Relaxed structures: Ce(111) on K-ended KMgF3(001) (cubic perovskite structure)

The metal film is strained to fit the substrate, and the learned potential PET-MAD placed it. DFT then relaxed the substrate's upper half and the film's two nearest planes, with the rest of the film rigid.

The substrate's slab alone (45 F, 15 K and 15 Mg atoms), relaxed in r2SCAN+rVV10:
75
Lattice="3.9621 3.9621 0 -11.8864 7.9243 0 0 0 32.5973" pbc="T T F"
F 0 1.981 5.501
F -5.943 3.962 5.5
F -1.981 3.962 5.5
F 1.981 3.962 5.5
F -7.924 5.943 5.501
F -3.962 5.943 5.501
F 0 5.943 5.501
F -9.905 7.924 5.5
F -5.943 7.924 5.5
F -7.924 9.905 5.501
Mg -1.981 1.981 5.614
Mg 1.981 1.981 5.614
Mg -5.943 5.943 5.614
Mg -1.981 5.943 5.614
Mg -5.943 9.905 5.614
K 0 0 7.5
F -1.981 1.981 7.549
F 1.981 1.981 7.549
K -3.962 3.962 7.5
K 0 3.962 7.5
F -5.943 5.943 7.549
F -1.981 5.943 7.549
K -7.924 7.924 7.5
K -3.962 7.924 7.5
F -5.943 9.905 7.549
Mg -1.981 1.981 9.528
F 0 1.981 9.528
Mg 1.981 1.981 9.528
F -5.943 3.962 9.528
F -1.981 3.962 9.528
F 1.981 3.962 9.528
F -7.924 5.943 9.528
Mg -5.943 5.943 9.528
F -3.962 5.943 9.528
Mg -1.981 5.943 9.528
F 0 5.943 9.528
F -9.905 7.924 9.528
F -5.943 7.924 9.528
F -7.924 9.905 9.528
Mg -5.943 9.905 9.528
K 0 0 11.509
F -1.981 1.981 11.509
F 1.981 1.981 11.509
K -3.962 3.962 11.509
K 0 3.962 11.509
F -5.943 5.943 11.509
F -1.981 5.943 11.509
K -7.924 7.924 11.509
K -3.962 7.924 11.509
F -5.943 9.905 11.509
Mg -1.981 1.981 13.509
F 0 1.981 13.48
Mg 1.981 1.981 13.509
F -5.943 3.962 13.48
F -1.981 3.962 13.48
F 1.981 3.962 13.48
F -7.924 5.943 13.48
Mg -5.943 5.943 13.509
F -3.962 5.943 13.48
Mg -1.981 5.943 13.509
F 0 5.943 13.48
F -9.905 7.924 13.48
F -5.943 7.924 13.48
F -7.924 9.905 13.48
Mg -5.943 9.905 13.509
K 0 0 15.407
K -3.962 3.962 15.407
K 0.001 3.962 15.407
K -7.924 7.924 15.407
K -3.962 7.924 15.407
F -1.981 1.981 15.475
F 1.981 1.981 15.475
F -5.943 5.943 15.475
F -1.981 5.943 15.475
F -5.943 9.905 15.475

The strained film alone (36 Ce atoms), relaxed in r2SCAN+rVV10:
36
Lattice="3.9621 3.9621 0 -11.8864 7.9243 0 0 0 32.5973" pbc="T T F"
Ce -1.458 1.666 17.866
Ce 1.649 2.53 17.868
Ce -3.645 3.851 17.863
Ce -0.558 4.743 17.866
Ce -5.852 6.056 17.866
Ce -2.778 6.946 17.859
Ce -8.07 8.268 17.864
Ce -4.97 9.131 17.864
Ce -7.168 11.346 17.861
Ce -0.645 2.469 20.371
Ce 2.444 3.341 20.377
Ce -2.839 4.667 20.366
Ce 0.229 5.556 20.38
Ce -8.131 5.978 20.373
Ce -5.059 6.875 20.375
Ce -1.966 7.743 20.367
Ce -10.328 8.179 20.373
Ce -7.257 9.06 20.381
Ce -0.156 0.759 23.053
Ce -2.357 2.96 23.053
Ce 0.724 3.841 23.053
Ce -4.558 5.161 23.053
Ce -1.477 6.042 23.053
Ce -6.76 7.363 23.053
Ce -3.678 8.243 23.053
Ce -8.961 9.564 23.053
Ce -5.879 10.444 23.053
Ce 1.165 2.08 25.721
Ce -4.118 3.4 25.721
Ce -1.037 4.281 25.721
Ce 2.045 5.161 25.721
Ce -6.319 5.602 25.721
Ce -3.238 6.482 25.721
Ce -8.521 7.803 25.721
Ce -5.439 8.683 25.721
Ce -7.64 10.884 25.721
